Relaxed crystal structures

K2SnBr6 (P21/c), relaxed in PBE:
{"group": "P2_1/n", "cell": {"a": 7.643, "b": 8.005, "c": 10.702, "beta": 90.6}, "sites": [["Sn", "2a", 0, 0, 0], ["K", "4e", 0.9808, 0.4247, 0.2513], ["Br", "4e", 0.0799, 0.0107, 0.2412], ["Br", "4e", 0.1841, 0.278, 0.9632], ["Br", "4e", 0.2833, 0.8156, 0.9574]]}

K4SnTe4 (P-421c), relaxed in PBE:
{"group": "P-42_1c", "cell": {"a": 9.6, "c": 8.657}, "sites": [["Sn", "2a", 0, 0, 0], ["Te", "8e", 0.091, 0.2264, 0.1778], ["K", "8e", 0.1978, 0.5894, 0.0301]]}

K2MgSnSe4 (I-42m), relaxed in PBE:
{"group": "I-42m", "cell": {"a": 8.247, "c": 6.919}, "sites": [["K", "4c", 0, 0.5, 0], ["Mg", "2a", 0, 0, 0], ["Sn", "2b", 0, 0, 0.5], ["Se", "8i", 0.1679, 0.1679, 0.2581]]}

CsKSn2O3 (R-3m), relaxed in PBE:
{"group": "R-3m", "cell": {"a": 6.189, "c": 16.331}, "sites": [["K", "3a", 0, 0, 0], ["Cs", "3b", 0, 0, 0.5], ["Sn", "6c", 0, 0, 0.2692], ["O", "9e", 0.5, 0, 0]]}

CsKSn2O3 (R-3m), relaxed in PBE:
{"group": "R-3m", "cell": {"a": 6.33, "c": 15.114}, "sites": [["Cs", "3a", 0, 0, 0], ["K", "3b", 0, 0, 0.5], ["Sn", "6c", 0, 0, 0.2657], ["O", "9e", 0.5, 0, 0]]}
